Relaxed structures: R-3m CdCl2(0001) on P-4m2 HgCdTe2(001) [zincblende (100)]

10 cells of CdCl2(0001) on 6 of HgCdTe2(001), with [10-10] along [110]; the film is strained by +1.8% and −2.0% in the plane and +0.4% along its normal. The learned potential PET-MAD placed the film on the substrate, for up to three pairs of terminations. DFT then relaxed up to 6 Å on each side of the interface, with the rest of the substrate held and the rest of the film rigid, and the same atoms of each slab alone.

The interface (64 Cd, 80 Cl, 24 Hg and 48 Te atoms), relaxed in r2SCAN+rVV10:
216
Lattice="4.6089 4.6089 0 -13.8267 13.8267 0 0 0 60.48" pbc="T T F"
Hg 0.001 0.001 6.753
Hg -4.608 4.61 6.753
Hg -9.217 9.219 6.753
Te -0.002 2.632 6.871
Te 0.002 6.585 6.86
Te -4.611 7.241 6.871
Te -4.607 11.194 6.86
Te -9.22 11.85 6.871
Te -9.216 15.803 6.86
Cd -2.3 6.905 8.561
Cd 2.303 6.905 8.564
Cd -6.909 11.514 8.561
Cd -2.306 11.514 8.564
Cd -11.518 16.123 8.561
Cd -6.915 16.123 8.564
Te -2.317 4.601 10.195
Te 2.315 4.601 10.196
Te -6.926 9.21 10.195
Te -2.294 9.21 10.196
Te -11.534 13.819 10.195
Te -6.903 13.819 10.196
Hg 0 0 11.843
Hg -4.609 4.609 11.843
Hg 0 4.609 11.843
Hg -9.218 9.218 11.843
Hg -4.609 9.218 11.843
Hg -9.218 13.827 11.843
Te 0 2.304 13.489
Te -4.609 6.913 13.489
Te 0 6.913 13.489
Te -9.218 11.522 13.489
Te -4.609 11.522 13.489
Te -9.218 16.131 13.489
Cd -2.305 2.304 15.121
Cd 2.304 2.304 15.121
Cd -6.913 6.913 15.121
Cd -2.304 6.913 15.121
Cd -11.522 11.522 15.121
Cd -6.913 11.522 15.121
Te -2.304 4.609 16.752
Te 2.304 4.609 16.752
Te -6.913 9.218 16.752
Te -2.304 9.218 16.752
Te -11.522 13.827 16.752
Te -6.913 13.827 16.752
Hg 0 0 18.398
Hg -4.609 4.609 18.398
Hg 0 4.609 18.398
Hg -9.218 9.218 18.398
Hg -4.609 9.218 18.398
Hg -9.218 13.827 18.398
Te 0 2.304 20.044
Te -4.609 6.913 20.044
Te 0 6.913 20.044
Te -9.218 11.522 20.044
Te -4.609 11.522 20.044
Te -9.218 16.131 20.044
Cd -2.305 2.304 21.676
Cd 2.304 2.304 21.676
Cd -6.913 6.913 21.676
Cd -2.304 6.913 21.676
Cd -11.522 11.522 21.676
Cd -6.913 11.522 21.676
Te -2.304 4.609 23.307
Te 2.304 4.609 23.307
Te -6.913 9.218 23.307
Te -2.304 9.218 23.307
Te -11.522 13.827 23.307
Te -6.913 13.827 23.307
Hg 0 0 24.953
Hg -4.609 4.609 24.953
Hg 0 4.609 24.953
Hg -9.218 9.218 24.953
Hg -4.609 9.218 24.953
Hg -9.218 13.827 24.953
Te -0.004 2.321 26.592
Te -4.614 6.927 26.588
Te -0.005 6.896 26.591
Te -9.232 11.536 26.582
Te -4.606 11.508 26.581
Te -9.228 16.116 26.588
Cd 2.3 2.312 28.235
Cd -6.917 6.917 28.229
Cd -2.313 6.899 28.228
Cd 2.299 6.913 28.23
Cd -6.918 11.523 28.2
Cd -6.925 16.117 28.226
Te -2.642 4.601 29.925
Te 2.628 4.619 29.924
Te -7.254 9.236 29.894
Te -1.99 9.211 29.9
Te -11.855 13.819 29.9
Te -6.59 13.806 29.901
Hg -0.007 4.61 30.101
Hg -4.623 9.226 30.055
Hg -9.223 13.8 30.064
Cl -1.411 6.17 33.348
Cl -2.357 2.444 33.353
Cl 1.307 3.36 33.388
Cl -5.114 5.247 33.383
Cl -7.897 7.947 33.4
Cl -4.221 8.902 33.4
Cl -10.652 10.786 33.354
Cl -6.96 11.672 33.352
Cl -13.441 13.508 33.399
Cl -9.726 14.459 33.373
Cd -0.23 1.828 34.822
Cd -2.97 4.604 34.762
Cd 0.708 5.528 34.81
Cd -2.042 8.293 34.802
Cd -8.513 10.134 34.77
Cd -4.836 11.055 34.844
Cd -11.282 12.898 34.807
Cd -7.577 13.822 34.783
Cd -10.36 16.59 34.839
Cd -5.751 7.357 34.856
Cl -0.851 3.987 36.233
Cl -3.577 6.741 36.239
Cl 0.101 7.676 36.234
Cl -9.124 12.279 36.222
Cl -5.451 13.219 36.237
Cl -8.205 15.951 36.247
Cl 2.833 4.905 36.264
Cl -6.388 9.515 36.254
Cl -2.686 10.411 36.268
Cl -11.899 15.033 36.251
Cl -0.169 1.885 39.19
Cl -2.934 4.651 39.19
Cl 0.753 5.572 39.19
Cl -5.7 7.416 39.19
Cl -2.013 8.338 39.19
Cl -8.465 10.181 39.19
Cl -4.778 11.103 39.19
Cl -11.23 12.947 39.19
Cl -7.543 13.868 39.19
Cl -10.309 16.634 39.19
Cd -0.789 4.031 40.633
Cd 2.898 4.953 40.633
Cd -3.555 6.797 40.633
Cd 0.132 7.718 40.633
Cd -6.32 9.562 40.633
Cd -2.633 10.484 40.633
Cd -9.085 12.327 40.633
Cd -5.398 13.249 40.633
Cd -11.851 15.093 40.633
Cd -8.164 16.014 40.633
Cl -2.331 2.49 42.076
Cl 1.357 3.412 42.076
Cl -5.096 5.256 42.076
Cl -1.409 6.177 42.076
Cl -7.861 8.021 42.076
Cl -4.174 8.943 42.076
Cl -10.627 10.786 42.076
Cl -6.939 11.708 42.076
Cl -13.392 13.552 42.076
Cl -9.705 14.473 42.076
Cl -0.783 4.036 45.003
Cl 2.904 4.958 45.003
Cl -3.549 6.801 45.003
Cl 0.138 7.723 45.003
Cl -6.314 9.567 45.003
Cl -2.627 10.488 45.003
Cl -9.079 12.332 45.003
Cl -5.392 13.254 45.003
Cl -11.845 15.097 45.003
Cl -8.158 16.019 45.003
Cd -2.326 2.495 46.445
Cd 1.361 3.417 46.445
Cd -5.091 5.26 46.445
Cd -1.404 6.182 46.445
Cd -7.856 8.026 46.445
Cd -4.169 8.947 46.445
Cd -10.622 10.791 46.445
Cd -6.934 11.713 46.445
Cd -13.387 13.556 46.445
Cd -9.7 14.478 46.445
Cl -0.18 1.876 47.888
Cl -2.945 4.641 47.888
Cl 0.742 5.563 47.888
Cl -5.71 7.406 47.888
Cl -2.023 8.328 47.888
Cl -8.476 10.172 47.888
Cl -4.789 11.094 47.888
Cl -11.241 12.937 47.888
Cl -7.554 13.859 47.888
Cl -10.319 16.624 47.888
Cl -2.282 2.538 50.847
Cl 1.405 3.46 50.847
Cl -5.048 5.304 50.847
Cl -1.361 6.226 50.847
Cl -7.813 8.069 50.847
Cl -4.126 8.991 50.847
Cl -10.578 10.834 50.847
Cl -6.891 11.756 50.847
Cl -13.344 13.6 50.847
Cl -9.657 14.522 50.847
Cd -0.14 1.917 52.285
Cd -2.905 4.683 52.285
Cd 0.782 5.604 52.285
Cd -5.67 7.448 52.285
Cd -1.983 8.37 52.285
Cd -8.435 10.213 52.285
Cd -4.748 11.135 52.285
Cd -11.201 12.979 52.285
Cd -7.514 13.9 52.285
Cd -10.279 16.666 52.285
Cl -0.761 4.062 53.73
Cl 2.926 4.984 53.73
Cl -3.526 6.827 53.73
Cl 0.161 7.749 53.73
Cl -6.292 9.592 53.73
Cl -2.604 10.514 53.73
Cl -9.057 12.358 53.73
Cl -5.37 13.28 53.73
Cl -11.822 15.123 53.73
Cl -8.135 16.045 53.73

The strained slab of R-3m CdCl2(0001) alone (40 Cd and 80 Cl atoms), relaxed in r2SCAN+rVV10:
120
Lattice="4.6089 4.6089 0 -13.8267 13.8267 0 0 0 33.6" pbc="T T F"
Cl -2.365 2.46 6.608
Cl 1.322 3.382 6.608
Cl -5.131 5.226 6.608
Cl -1.444 6.147 6.608
Cl -7.896 7.991 6.608
Cl -4.209 8.913 6.608
Cl -10.661 10.756 6.608
Cl -6.974 11.678 6.608
Cl -13.427 13.522 6.608
Cl -9.74 14.443 6.608
Cd -0.219 1.841 8.054
Cd -2.984 4.606 8.054
Cd 0.703 5.528 8.054
Cd -5.749 7.371 8.054
Cd -2.062 8.293 8.054
Cd -8.514 10.136 8.054
Cd -4.827 11.058 8.054
Cd -11.28 12.902 8.054
Cd -7.593 13.824 8.054
Cd -10.358 16.589 8.054
Cl -0.84 3.984 9.492
Cl 2.847 4.906 9.492
Cl -3.605 6.75 9.492
Cl 0.082 7.671 9.492
Cl -6.37 9.515 9.492
Cl -2.683 10.437 9.492
Cl -9.136 12.28 9.492
Cl -5.449 13.202 9.492
Cl -11.901 15.046 9.492
Cl -8.214 15.967 9.492
Cl -0.174 1.884 12.452
Cl -2.94 4.649 12.452
Cl 0.747 5.571 12.452
Cl -5.705 7.415 12.452
Cl -2.018 8.336 12.452
Cl -8.47 10.18 12.452
Cl -4.783 11.102 12.452
Cl -11.236 12.945 12.452
Cl -7.549 13.867 12.452
Cl -10.314 16.632 12.452
Cd -0.795 4.03 13.895
Cd 2.892 4.952 13.895
Cd -3.56 6.795 13.895
Cd 0.127 7.717 13.895
Cd -6.325 9.561 13.895
Cd -2.638 10.482 13.895
Cd -9.091 12.326 13.895
Cd -5.404 13.248 13.895
Cd -11.856 15.091 13.895
Cd -8.169 16.013 13.895
Cl -2.336 2.489 15.337
Cl 1.351 3.411 15.337
Cl -5.101 5.254 15.337
Cl -1.414 6.176 15.337
Cl -7.867 8.02 15.337
Cl -4.179 8.941 15.337
Cl -10.632 10.785 15.337
Cl -6.945 11.707 15.337
Cl -13.397 13.55 15.337
Cl -9.71 14.472 15.337
Cl -0.789 4.035 18.264
Cl 2.898 4.957 18.264
Cl -3.554 6.8 18.264
Cl 0.133 7.722 18.264
Cl -6.32 9.565 18.264
Cl -2.632 10.487 18.264
Cl -9.085 12.331 18.264
Cl -5.398 13.252 18.264
Cl -11.85 15.096 18.264
Cl -8.163 16.018 18.264
Cd -2.331 2.494 19.707
Cd 1.356 3.415 19.707
Cd -5.096 5.259 19.707
Cd -1.409 6.181 19.707
Cd -7.862 8.024 19.707
Cd -4.175 8.946 19.707
Cd -10.627 10.79 19.707
Cd -6.94 11.711 19.707
Cd -13.392 13.555 19.707
Cd -9.705 14.477 19.707
Cl -0.185 1.875 21.15
Cl -2.95 4.64 21.15
Cl 0.737 5.562 21.15
Cl -5.716 7.405 21.15
Cl -2.029 8.327 21.15
Cl -8.481 10.171 21.15
Cl -4.794 11.092 21.15
Cl -11.246 12.936 21.15
Cl -7.559 13.858 21.15
Cl -10.325 16.623 21.15
Cl -2.288 2.537 24.109
Cl 1.399 3.459 24.109
Cl -5.053 5.302 24.109
Cl -1.366 6.224 24.109
Cl -7.819 8.068 24.109
Cl -4.131 8.989 24.109
Cl -10.584 10.833 24.109
Cl -6.897 11.755 24.109
Cl -13.349 13.598 24.109
Cl -9.662 14.52 24.109
Cd -0.145 1.916 25.547
Cd -2.91 4.681 25.547
Cd 0.777 5.603 25.547
Cd -5.676 7.447 25.547
Cd -1.989 8.368 25.547
Cd -8.441 10.212 25.547
Cd -4.754 11.134 25.547
Cd -11.206 12.977 25.547
Cd -7.519 13.899 25.547
Cd -10.284 16.664 25.547
Cl -0.766 4.061 26.992
Cl 2.921 4.982 26.992
Cl -3.532 6.826 26.992
Cl 0.155 7.748 26.992
Cl -6.297 9.591 26.992
Cl -2.61 10.513 26.992
Cl -9.062 12.357 26.992
Cl -5.375 13.278 26.992
Cl -11.828 15.122 26.992
Cl -8.141 16.044 26.992
